Relaxed structures from a DFT study of N on O's site in amorphous InGaZnO4 (cooled at 270 K/ps)

They can include metastable forms and reference structures, such as a clean host or a free molecule. Learned potentials proposed many of the starting structures, and made any amorphous part.

A periodic cell (Ga24In24NO95Zn24, charge +1), relaxed in r2SCAN:
168
Lattice="12.8664 0 0 0 12.8664 0 0 0 12.8664" pbc="T T T"
In 1.093 0.533 0.021
In 7.531 0.453 0.004
Zn 2.392 5.608 0.12
O 0.558 6.242 0.07
O 3.922 6.801 0.182
O 6.698 6.925 0.455
Zn 9.653 10.853 0.753
Ga 3.338 8.763 0.887
Zn 8.98 3.091 1.02
O 11.776 4.113 0.991
Zn 10.73 0.658 1.139
O 3.901 10.655 1.074
O 5.172 1.183 1.187
Zn 7.713 8.399 1.195
Zn 3.916 12.581 1.228
O 8.068 11.751 1.271
In 3.616 2.67 1.449
O 5.266 4.083 1.417
O 12.579 1.371 1.526
Ga 0.378 3.175 1.52
O 2.077 4.161 1.481
In 0.274 10.041 1.54
O 7.906 1.649 1.742
Ga 10.785 5.534 1.651
O 2.387 0.957 1.809
Zn 5.171 6.323 1.912
O 1.757 8.588 1.901
O 11.013 9.94 2.057
Zn 6.251 2.381 2.288
O 9.233 4.617 2.25
O 4.517 8.317 2.274
O 10.219 0.163 2.934
Zn 7.899 12.717 2.897
O 11.173 6.742 3.007
O 8.234 8.526 3.022
In 4.863 10.28 3.053
O 0.43 11.565 3.08
In 0.86 0.853 3.293
Ga 2.245 4.603 3.35
O 3.758 5.819 3.257
Zn 11.346 11.543 3.313
O 6.619 6.265 3.41
O 0.634 3.289 3.463
Ga 7.918 4.899 3.491
O 5.936 11.971 3.474
In 10.252 8.641 3.557
O 3.546 3.196 3.741
O 1.249 6.111 3.716
In 2.714 7.738 3.662
O 6.701 3.471 3.777
Zn 5.037 4.611 4.127
Ga 6.951 7.921 4.259
O 3.135 10.085 4.299
Ga 12.478 6.627 4.369
Zn 1.681 11.215 4.622
O 8.064 0.59 4.687
O 5.713 9.172 4.68
O 10.636 10.472 4.746
In 10.125 1.169 4.79
O 12.286 1.186 4.843
O 0.099 8.398 4.773
O 2.217 0.405 4.88
O 10.559 3.185 5.038
Zn 3.612 1.78 5.118
Ga 12.454 3.3 5.082
Zn 7.152 2.282 5.24
O 8.42 5.066 5.219
In 6.264 12.169 5.521
O 12.245 5.215 5.607
O 10.58 7.955 5.592
O 5.511 1.283 5.723
O 3.082 7.697 5.705
O 5.583 4.889 5.997
O 7.589 7.571 5.994
Ga 11.768 9.578 5.973
O 0.387 11.396 6.137
Zn 9.487 11.353 6.143
In 4.129 9.459 6.177
O 7.701 10.837 6.157
O 0.914 2.792 6.369
Ga 9.519 4.056 6.394
Zn 1.354 7.836 6.391
In 0.759 0.653 6.454
Ga 7.116 5.815 6.538
O 9.921 0.356 6.812
O 8.251 2.739 6.8
Ga 9.456 7.347 6.854
O 4.74 11.46 6.895
O 3.6 2.575 6.966
Ga 4.528 4.244 7.323
O 0.119 9.121 7.295
O 10.783 10.593 7.431
Ga 12.245 5.38 7.493
O 8.801 5.684 7.476
In 7.299 9.426 7.545
O 10.874 3.966 7.705
In 5.325 1.46 7.825
O 0.723 6.668 7.776
O 5.39 8.83 7.787
O 2.72 9.907 7.809
Ga 1.037 10.734 7.8
Ga 8.714 1.331 7.915
Ga 1.947 3.265 7.858
O 2.954 4.844 7.948
Zn 11.191 12.434 8.128
O 1.93 12.464 8.116
O 7.152 0.404 8.181
O 8.982 8.437 8.221
O 12.406 1.153 8.269
O 6.165 6.116 8.308
O 11.055 6.652 8.352
Ga 3.695 11.607 8.502
O 5.577 3.409 8.627
O 0.373 4.193 8.664
Ga 11.825 2.874 8.851
Ga 5.215 7.548 9.034
In 12.276 8.249 9.017
Zn 9.752 10.2 9.136
O 4.598 0.238 9.275
In 1.91 5.941 9.342
Zn 1.126 0.641 9.545
O 9.509 1.715 9.523
O 2.169 2.287 9.504
Ga 6.497 4.734 9.499
In 9.455 6.01 9.54
O 3.493 7.291 9.522
O 7.767 10.387 9.491
O 0.629 10.262 9.625
Zn 6.904 12.102 9.711
O 8.226 4.375 9.806
In 2.516 9.085 9.879
O 10.708 11.895 9.918
O 3.612 10.784 10.208
O 10.954 9.19 10.336
O 0.865 7.562 10.353
O 11.623 2.948 10.665
O 5.829 8.166 10.699
Zn 8.525 2.804 10.903
O 8.588 7.265 10.918
Zn 7.621 8.994 10.867
In 10.851 0.856 11.002
O 5.593 5.265 11.046
O 0.062 0.231 11.053
O 1.881 4.84 11.127
Ga 2.34 3.06 11.157
In 4.824 0.818 11.287
In 12.246 10.961 11.252
O 6.681 1.997 11.427
O 10.793 5.698 11.537
O 6.359 12.231 11.53
In 12.531 4.49 11.83
Ga 5.408 6.897 11.936
O 3.943 2.757 12.008
Zn 2.852 11.021 12.011
In 10.368 8.222 12.06
O 2.418 8.917 12.11
O 3.107 0.084 12.184
Ga 0.811 7.869 12.199
In 5.935 3.69 12.384
O 9.565 1.561 12.543
O 1.015 2.683 12.457
O 8.022 4.077 12.521
Zn 8.299 5.963 12.464
O 12.322 9.05 12.605
O 8.688 9.335 12.695
O 10.968 11.995 12.729
N 10.246 6.294 12.845
O 0.986 11.278 12.855

A periodic cell (Ga24In24NO95Zn24, charge +1), relaxed in HSE06:
168
Lattice="12.8664 0 0 0 12.8664 0 0 0 12.8664" pbc="T T T"
In 1.096 0.541 0.016
O 0.573 6.253 0.042
Zn 2.395 5.607 0.105
O 3.931 6.8 0.177
O 6.706 6.933 0.441
Zn 9.672 10.836 0.753
Ga 3.321 8.788 0.902
Zn 8.966 3.091 1.01
O 11.798 4.129 0.994
Zn 10.743 0.632 1.138
O 3.909 10.659 1.1
O 5.141 1.192 1.213
Zn 7.73 8.388 1.201
Zn 3.895 12.587 1.231
O 8.102 11.767 1.259
In 3.609 2.668 1.44
O 5.261 4.069 1.404
O 12.587 1.377 1.518
Ga 0.384 3.174 1.521
O 2.083 4.156 1.475
In 0.275 10.056 1.531
Ga 10.778 5.532 1.643
O 7.895 1.647 1.723
O 2.366 0.971 1.801
Zn 5.168 6.327 1.903
O 1.752 8.619 1.927
O 11.035 9.924 2.073
O 9.233 4.612 2.25
Zn 6.249 2.389 2.278
O 4.489 8.317 2.283
O 10.251 0.161 2.949
Zn 7.894 12.712 2.893
O 11.171 6.728 3.007
O 8.251 8.508 3.031
In 4.847 10.277 3.072
O 0.435 11.572 3.078
In 0.851 0.854 3.287
Ga 2.252 4.596 3.339
O 3.763 5.812 3.253
Zn 11.356 11.525 3.336
O 6.628 6.258 3.397
O 0.638 3.294 3.46
Ga 7.922 4.892 3.495
O 5.947 11.943 3.489
In 2.732 7.716 3.65
In 10.266 8.627 3.555
O 3.546 3.196 3.736
O 1.263 6.108 3.707
O 6.71 3.466 3.778
Zn 5.041 4.6 4.121
Ga 6.947 7.912 4.25
O 3.153 10.128 4.329
Ga 12.487 6.597 4.351
Zn 1.681 11.24 4.632
O 8.08 0.589 4.679
O 5.705 9.155 4.667
In 10.133 1.174 4.785
O 12.294 1.198 4.841
O 0.04 8.36 4.805
O 10.628 10.453 4.753
O 2.208 0.428 4.87
O 10.568 3.178 5.042
Zn 3.61 1.79 5.126
Ga 12.464 3.293 5.083
Zn 7.155 2.265 5.241
O 8.42 5.056 5.223
In 6.245 12.163 5.521
O 12.259 5.207 5.607
O 10.516 7.961 5.6
O 5.514 1.268 5.747
O 3.057 7.728 5.682
O 5.574 4.875 5.996
O 7.551 7.543 5.983
Ga 11.698 9.525 6.004
Zn 9.47 11.359 6.129
In 4.128 9.457 6.179
O 7.677 10.857 6.189
O 0.401 11.434 6.163
O 0.922 2.786 6.374
Ga 9.526 4.051 6.391
Zn 1.328 7.852 6.379
In 0.766 0.661 6.451
Ga 7.101 5.789 6.534
O 9.912 0.361 6.804
O 8.26 2.738 6.798
Ga 9.353 7.366 6.818
O 4.749 11.444 6.914
O 3.609 2.579 6.974
Ga 4.533 4.241 7.334
O 0.089 9.14 7.305
O 10.747 10.592 7.426
Ga 12.243 5.392 7.493
O 8.794 5.692 7.472
In 7.276 9.477 7.591
O 10.877 3.97 7.7
In 5.328 1.459 7.841
O 0.727 6.678 7.774
O 5.395 8.814 7.774
O 2.713 9.904 7.808
Ga 1.038 10.74 7.801
Ga 8.715 1.336 7.915
Ga 1.953 3.271 7.857
O 2.964 4.841 7.963
Zn 11.178 12.438 8.118
O 1.941 12.465 8.127
O 7.153 0.425 8.21
O 8.945 8.446 8.205
O 12.406 1.158 8.26
O 6.139 6.094 8.3
O 11.081 6.631 8.41
Ga 3.69 11.615 8.507
O 5.589 3.404 8.623
O 0.38 4.201 8.64
Ga 11.85 2.886 8.835
Ga 5.21 7.537 9.023
In 12.283 8.241 9.021
Zn 9.764 10.197 9.143
O 4.596 0.246 9.287
In 1.915 5.953 9.332
Zn 1.119 0.649 9.539
O 9.495 1.704 9.533
O 2.156 2.297 9.502
Ga 6.493 4.733 9.501
In 9.461 6.005 9.524
O 3.487 7.304 9.514
O 7.777 10.395 9.516
O 0.635 10.276 9.629
Zn 6.919 12.114 9.733
O 8.222 4.393 9.809
In 2.514 9.092 9.87
O 10.728 11.907 9.918
O 3.611 10.776 10.201
O 0.882 7.583 10.342
O 10.966 9.183 10.332
O 11.643 2.951 10.646
O 5.843 8.139 10.683
Zn 8.512 2.807 10.893
O 8.619 7.259 10.904
Zn 7.631 8.973 10.87
In 10.861 0.87 10.988
O 0.063 0.243 11.061
Ga 2.338 3.067 11.149
O 1.869 4.841 11.105
O 5.6 5.258 11.051
In 12.251 10.975 11.247
In 4.826 0.82 11.297
O 6.674 2 11.445
O 6.364 12.255 11.547
O 10.789 5.667 11.565
In 12.533 4.485 11.834
Ga 5.411 6.893 11.934
O 3.94 2.755 11.995
In 10.384 8.21 12.05
Zn 2.848 11.026 12.001
O 2.423 8.922 12.12
O 3.111 0.085 12.186
Ga 0.815 7.883 12.186
In 5.931 3.687 12.381
Zn 8.31 5.96 12.448
O 9.579 1.543 12.538
O 1.02 2.691 12.453
O 8.013 4.077 12.515
O 12.326 9.058 12.599
O 8.718 9.31 12.703
O 10.983 11.976 12.728
N 10.268 6.289 12.828
In 7.56 0.453 12.863
O 0.987 11.289 12.855

A periodic cell (Ga24In24NO95Zn24, net moment 1 μB), relaxed in r2SCAN:
168
Lattice="12.8664 0 0 0 12.8664 0 0 0 12.8664" pbc="T T T"
In 7.497 0.396 0.004
In 1.021 0.562 0
O 0.568 6.324 0.03
Zn 2.372 5.633 0.111
O 3.888 6.83 0.132
O 6.635 6.879 0.428
N 9.718 6.711 0.644
Zn 9.663 10.72 0.629
O 11.699 4.298 0.889
Ga 3.327 8.821 0.895
Zn 10.675 0.591 1.138
Zn 8.96 3.007 1.065
Zn 8.104 8.054 1.112
O 3.916 10.674 1.114
O 5.087 1.165 1.175
O 8.162 11.733 1.233
Zn 3.825 12.575 1.196
In 3.552 2.68 1.409
Ga 0.265 3.253 1.426
O 5.229 4.049 1.417
O 2.019 4.186 1.446
O 12.491 1.435 1.492
In 0.246 10.053 1.514
O 7.828 1.591 1.738
O 2.318 0.972 1.762
Ga 10.624 5.54 1.811
Zn 5.18 6.369 1.884
O 1.741 8.626 1.902
O 11.022 9.944 2.061
Zn 6.174 2.315 2.297
O 4.47 8.309 2.281
O 9.275 4.374 2.426
Zn 7.93 12.676 2.884
O 10.198 0.176 2.955
O 8.271 8.491 2.991
In 4.9 10.274 3.037
O 11.16 6.709 3.144
O 0.422 11.6 3.055
O 3.746 5.816 3.207
In 0.814 0.899 3.251
Ga 2.208 4.613 3.307
Zn 11.338 11.551 3.3
O 0.551 3.321 3.4
O 6.634 6.237 3.382
Ga 7.866 4.824 3.508
O 5.999 11.95 3.462
In 10.262 8.655 3.57
O 3.475 3.195 3.718
O 1.255 6.131 3.71
In 2.722 7.746 3.656
O 6.621 3.424 3.774
Zn 4.987 4.602 4.098
Ga 6.989 7.905 4.222
O 3.158 10.117 4.295
Ga 12.507 6.627 4.417
O 5.724 9.138 4.647
Zn 1.678 11.232 4.591
O 8.055 0.602 4.685
O 2.187 0.421 4.835
In 10.106 1.179 4.811
O 12.269 1.194 4.828
O 10.671 10.503 4.751
O 0.108 8.384 4.865
Zn 3.574 1.795 5.117
Ga 12.457 3.28 5.069
Zn 7.133 2.28 5.248
O 10.564 3.171 5.176
O 8.357 4.987 5.237
In 6.271 12.179 5.509
O 12.299 5.172 5.607
O 10.516 8.037 5.592
O 5.485 1.277 5.71
O 3.062 7.712 5.708
O 5.538 4.901 5.963
O 7.59 7.55 5.97
Ga 11.746 9.57 6.027
O 7.7 10.837 6.129
Zn 9.488 11.349 6.117
O 0.394 11.372 6.141
In 4.139 9.463 6.153
O 0.935 2.77 6.337
In 0.749 0.635 6.433
Ga 9.462 4.044 6.465
Ga 7.082 5.817 6.509
Zn 1.353 7.888 6.454
O 9.903 0.349 6.816
O 8.207 2.705 6.838
Ga 9.477 7.328 6.889
O 4.75 11.461 6.881
O 3.6 2.588 6.96
Ga 4.535 4.26 7.33
O 0.076 9.118 7.403
O 10.762 10.614 7.424
Ga 12.266 5.354 7.46
O 8.732 5.653 7.486
In 7.31 9.438 7.531
In 5.329 1.469 7.813
Ga 1.944 3.254 7.848
O 0.739 6.642 7.815
O 5.401 8.822 7.753
O 2.71 9.914 7.776
Ga 1.014 10.736 7.831
Ga 8.686 1.284 7.93
O 10.78 4.027 7.856
O 2.952 4.837 7.956
O 11.004 6.694 8.01
Zn 11.173 12.436 8.139
O 1.938 12.492 8.075
O 7.122 0.359 8.189
O 8.956 8.443 8.226
O 12.382 1.163 8.261
O 6.125 6.069 8.275
Ga 3.693 11.639 8.469
O 5.593 3.408 8.616
O 0.359 4.152 8.619
Ga 11.816 2.869 8.886
Ga 5.274 7.547 9.013
In 12.235 8.048 9.05
Zn 9.772 10.16 9.129
O 4.545 0.289 9.259
In 1.98 5.974 9.353
Zn 1.12 0.617 9.529
O 9.478 1.647 9.54
O 2.136 2.287 9.504
Ga 6.542 4.726 9.483
In 9.674 5.74 9.457
O 7.777 10.359 9.498
O 3.567 7.306 9.553
O 0.738 10.416 9.684
Zn 6.892 12.043 9.724
O 8.244 4.285 9.829
In 2.565 9.12 9.83
O 10.692 11.873 9.918
O 3.684 10.802 10.165
O 0.994 7.667 10.312
O 11.003 9.158 10.294
O 11.532 3.009 10.691
O 11.347 6.145 10.735
O 5.946 8.121 10.657
Zn 8.503 2.725 10.936
O 8.69 7.037 10.855
Zn 7.76 8.891 10.852
O 0.029 0.261 11.029
In 10.831 0.832 11.014
O 5.638 5.255 11.035
O 1.858 4.863 11.106
Ga 2.281 3.073 11.152
In 12.217 10.923 11.224
In 4.783 0.838 11.273
O 6.652 2 11.461
O 6.3 12.24 11.519
In 12.471 4.675 11.711
Ga 5.383 6.91 11.904
In 10.516 7.889 11.911
Zn 2.776 11.058 11.915
O 3.901 2.777 11.988
O 3.046 0.099 12.139
O 2.463 9.004 12.103
Ga 0.874 7.94 12.161
O 0.949 2.717 12.436
In 5.921 3.698 12.397
Zn 8.205 5.914 12.358
O 9.51 1.534 12.535
O 8.828 9.214 12.545
O 8.05 4.062 12.582
O 12.322 9.034 12.574
O 10.962 11.988 12.71
O 0.952 11.303 12.842

A periodic cell (Ga24In24NO95Zn24, net moment 1 μB), relaxed in HSE06:
168
Lattice="12.8664 0 0 0 12.8664 0 0 0 12.8664" pbc="T T T"
O 0.582 6.336 0.003
Zn 2.373 5.63 0.1
O 3.898 6.81 0.128
O 6.636 6.895 0.425
N 9.764 6.703 0.637
Zn 9.672 10.714 0.629
O 11.725 4.309 0.888
Ga 3.303 8.871 0.919
Zn 10.679 0.572 1.138
Zn 8.937 3.014 1.053
Zn 8.084 8.076 1.111
O 5.06 1.169 1.192
O 3.928 10.682 1.162
O 8.185 11.751 1.225
Zn 3.805 12.578 1.192
In 3.546 2.673 1.394
Ga 0.276 3.245 1.419
O 5.225 4.025 1.399
O 2.026 4.177 1.442
O 12.495 1.435 1.485
In 0.237 10.065 1.505
O 7.816 1.589 1.723
O 2.298 0.984 1.754
Ga 10.642 5.527 1.822
Zn 5.169 6.384 1.879
O 1.729 8.659 1.929
O 11.037 9.928 2.077
Zn 6.171 2.332 2.282
O 4.439 8.311 2.286
O 9.269 4.386 2.416
Zn 7.92 12.674 2.884
O 10.221 0.175 2.968
O 8.292 8.469 2.998
In 4.892 10.27 3.064
O 0.425 11.606 3.051
In 0.804 0.899 3.245
O 3.75 5.81 3.206
O 11.166 6.7 3.152
Ga 2.217 4.604 3.297
Zn 11.345 11.536 3.319
O 0.554 3.318 3.394
O 6.641 6.233 3.376
Ga 7.869 4.821 3.516
O 6.015 11.922 3.488
In 2.733 7.726 3.648
In 10.273 8.643 3.577
O 3.478 3.196 3.717
O 1.268 6.126 3.701
O 6.63 3.422 3.777
Zn 4.993 4.599 4.099
Ga 6.998 7.894 4.223
O 3.178 10.151 4.326
Ga 12.521 6.606 4.41
O 5.724 9.116 4.64
Zn 1.682 11.252 4.593
O 8.069 0.601 4.682
O 2.176 0.439 4.826
In 10.111 1.182 4.809
O 12.275 1.198 4.826
O 10.667 10.484 4.76
O 0.073 8.355 4.897
Zn 3.57 1.805 5.126
Ga 12.466 3.269 5.067
Zn 7.133 2.263 5.248
O 10.571 3.164 5.17
O 8.363 4.982 5.242
In 6.259 12.175 5.52
O 12.316 5.162 5.604
O 10.479 8.04 5.599
O 5.489 1.263 5.74
O 3.045 7.735 5.688
O 5.535 4.905 5.969
O 7.585 7.533 5.967
Ga 11.707 9.538 6.05
Zn 9.477 11.348 6.109
In 4.141 9.458 6.156
O 7.682 10.857 6.171
O 0.403 11.394 6.159
O 0.942 2.758 6.34
In 0.751 0.635 6.429
Ga 9.468 4.035 6.463
Ga 7.083 5.807 6.51
Zn 1.34 7.899 6.455
O 9.894 0.352 6.811
O 8.217 2.7 6.835
Ga 9.453 7.32 6.892
O 4.75 11.448 6.892
O 3.61 2.597 6.966
Ga 4.539 4.263 7.335
O 0.056 9.131 7.421
O 10.742 10.615 7.422
Ga 12.263 5.353 7.452
O 8.73 5.646 7.488
In 7.306 9.447 7.551
O 5.411 8.809 7.743
In 5.333 1.476 7.832
Ga 1.948 3.257 7.846
O 10.79 4.021 7.84
O 0.732 6.645 7.82
O 2.699 9.904 7.77
Ga 1.016 10.74 7.833
Ga 8.687 1.288 7.932
O 2.958 4.834 7.968
O 10.998 6.689 8.011
Zn 11.158 12.442 8.136
O 1.942 12.494 8.074
O 7.122 0.383 8.224
O 8.939 8.44 8.22
O 12.38 1.165 8.253
O 6.12 6.064 8.277
Ga 3.688 11.649 8.464
O 5.604 3.412 8.609
O 0.361 4.156 8.598
Ga 11.83 2.876 8.878
Ga 5.269 7.542 9.006
In 12.233 8.03 9.046
Zn 9.78 10.154 9.13
O 4.532 0.303 9.264
In 1.98 5.98 9.345
Zn 1.108 0.623 9.52
O 9.478 1.641 9.545
O 2.12 2.295 9.498
Ga 6.547 4.729 9.483
In 9.668 5.754 9.458
O 3.557 7.316 9.533
O 7.786 10.353 9.507
O 0.757 10.448 9.695
Zn 6.914 12.041 9.74
O 8.249 4.299 9.829
In 2.562 9.123 9.813
O 10.704 11.882 9.923
O 3.68 10.794 10.147
O 0.999 7.685 10.298
O 11.018 9.149 10.284
O 11.555 3.014 10.681
O 11.343 6.141 10.734
O 5.943 8.101 10.651
Zn 8.491 2.727 10.927
O 8.707 7.037 10.859
Zn 7.759 8.874 10.853
O 0.025 0.273 11.037
In 10.836 0.841 11.008
O 5.651 5.249 11.039
Ga 2.276 3.075 11.143
O 1.841 4.859 11.085
In 12.216 10.933 11.218
In 4.785 0.831 11.277
O 6.643 1.996 11.469
O 6.308 12.255 11.528
In 12.47 4.684 11.707
Ga 5.38 6.904 11.905
In 10.517 7.892 11.898
Zn 2.739 11.068 11.869
O 3.896 2.769 11.972
O 3.05 0.092 12.139
Ga 0.874 7.955 12.145
O 2.467 9.008 12.114
O 0.961 2.715 12.437
In 5.915 3.69 12.386
Zn 8.187 5.92 12.364
O 9.519 1.52 12.53
O 8.841 9.203 12.549
O 8.034 4.061 12.571
O 12.323 9.042 12.564
O 10.973 11.973 12.707
O 0.948 11.312 12.842
In 7.514 0.398 12.865
In 1.02 0.567 12.864

A periodic cell (Ga24In24NO95Zn24, charge -1), relaxed in r2SCAN:
168
Lattice="12.8664 0 0 0 12.8664 0 0 0 12.8664" pbc="T T T"
In 7.481 0.412 0.002
In 1.016 0.562 0.004
O 0.578 6.34 0.024
Zn 2.38 5.647 0.11
O 3.892 6.853 0.124
O 6.649 6.848 0.46
Zn 9.644 10.721 0.605
N 9.716 6.769 0.669
O 11.708 4.318 0.883
Ga 3.334 8.806 0.889
Zn 8.957 3.028 1.048
Zn 10.662 0.589 1.144
Zn 8.202 8.021 1.141
O 3.92 10.667 1.119
O 5.094 1.154 1.161
O 8.169 11.763 1.232
Zn 3.831 12.566 1.187
In 3.549 2.672 1.384
Ga 0.258 3.261 1.42
O 5.228 4.027 1.401
O 2.024 4.192 1.441
O 12.486 1.437 1.496
In 0.249 10.054 1.513
O 7.828 1.607 1.737
O 2.325 0.966 1.764
Ga 10.608 5.608 1.768
Zn 5.213 6.4 1.894
O 1.747 8.626 1.904
O 11.028 9.958 2.057
Zn 6.172 2.337 2.275
O 4.468 8.312 2.296
O 9.276 4.392 2.406
Zn 7.926 12.69 2.881
O 10.201 0.176 2.964
O 8.253 8.571 3.03
In 4.895 10.274 3.042
O 0.423 11.602 3.06
In 0.814 0.901 3.25
O 3.762 5.819 3.194
O 11.189 6.692 3.175
Ga 2.223 4.611 3.3
Zn 11.333 11.542 3.302
O 0.559 3.312 3.396
O 6.644 6.254 3.404
Ga 7.877 4.836 3.494
In 10.267 8.625 3.529
O 5.987 11.956 3.462
O 3.481 3.195 3.718
O 1.276 6.125 3.728
In 2.725 7.749 3.668
O 6.623 3.436 3.765
Zn 4.996 4.608 4.09
Ga 6.996 7.934 4.229
O 3.15 10.111 4.301
Ga 12.524 6.618 4.435
Zn 1.67 11.226 4.595
O 8.048 0.606 4.68
O 5.715 9.151 4.666
O 2.186 0.419 4.835
In 10.102 1.178 4.814
O 12.268 1.19 4.831
O 10.682 10.485 4.751
O 0.138 8.372 4.898
Zn 3.569 1.798 5.119
Ga 12.459 3.274 5.065
Zn 7.128 2.286 5.233
O 10.563 3.17 5.165
O 8.353 4.981 5.23
In 6.267 12.18 5.506
O 12.32 5.154 5.612
O 10.524 8.027 5.571
O 5.486 1.281 5.713
O 3.064 7.707 5.724
O 5.529 4.903 5.962
O 7.585 7.553 5.975
Ga 11.746 9.546 6.034
O 7.699 10.851 6.139
Zn 9.497 11.331 6.105
O 0.393 11.359 6.147
In 4.136 9.462 6.163
O 0.939 2.758 6.335
In 0.745 0.625 6.435
Ga 9.457 4.04 6.46
Ga 7.076 5.817 6.502
Zn 1.358 7.884 6.489
O 9.897 0.344 6.813
O 8.204 2.696 6.828
Ga 9.48 7.318 6.86
O 4.738 11.47 6.874
O 3.598 2.587 6.961
Ga 4.526 4.262 7.33
O 0.056 9.104 7.444
O 10.765 10.617 7.424
Ga 12.26 5.327 7.463
O 8.724 5.65 7.471
In 7.318 9.432 7.527
In 5.338 1.478 7.816
O 10.78 4.004 7.838
O 0.729 6.621 7.827
O 5.405 8.836 7.764
O 2.697 9.918 7.771
Ga 0.995 10.728 7.843
Ga 8.688 1.284 7.929
Ga 1.935 3.244 7.853
O 2.942 4.828 7.962
O 10.993 6.671 7.974
Zn 11.165 12.432 8.143
O 1.929 12.495 8.068
O 7.125 0.367 8.213
O 8.984 8.452 8.189
O 12.374 1.157 8.264
O 6.122 6.081 8.271
Ga 3.684 11.649 8.462
O 5.591 3.418 8.611
O 0.349 4.129 8.622
Ga 11.792 2.859 8.9
Ga 5.274 7.555 9.023
In 12.203 7.986 9.077
Zn 9.779 10.143 9.133
O 4.523 0.305 9.247
In 1.979 5.972 9.361
Zn 1.112 0.608 9.531
O 9.5 1.656 9.53
O 2.131 2.279 9.507
Ga 6.542 4.74 9.482
In 9.636 5.779 9.452
O 3.549 7.32 9.499
O 7.78 10.347 9.483
O 0.761 10.46 9.705
Zn 6.908 12.027 9.736
O 8.243 4.267 9.775
In 2.565 9.128 9.826
O 10.682 11.87 9.923
O 3.69 10.809 10.155
O 1.003 7.682 10.309
O 11.006 9.15 10.306
O 11.532 3.018 10.707
O 11.373 6.179 10.667
O 5.919 8.131 10.671
O 8.652 7.039 10.811
Zn 8.497 2.732 10.92
Zn 7.753 8.876 10.856
O 0.022 0.263 11.033
In 10.826 0.826 11.027
O 5.6 5.254 11.015
O 1.846 4.861 11.11
Ga 2.268 3.072 11.153
In 12.208 10.915 11.229
In 4.779 0.832 11.262
O 6.633 1.988 11.432
O 6.295 12.23 11.519
In 12.442 4.712 11.713
Ga 5.433 6.899 11.93
In 10.474 7.891 11.943
Zn 2.766 11.06 11.905
O 3.893 2.777 11.98
O 3.046 0.097 12.136
O 2.464 9.018 12.101
Ga 0.869 7.958 12.154
O 0.96 2.703 12.448
In 5.925 3.704 12.373
Zn 8.341 5.889 12.429
O 9.508 1.527 12.539
O 8.036 4.02 12.528
O 8.793 9.26 12.512
O 12.331 9.058 12.572
O 10.964 11.992 12.712
O 0.958 11.313 12.852
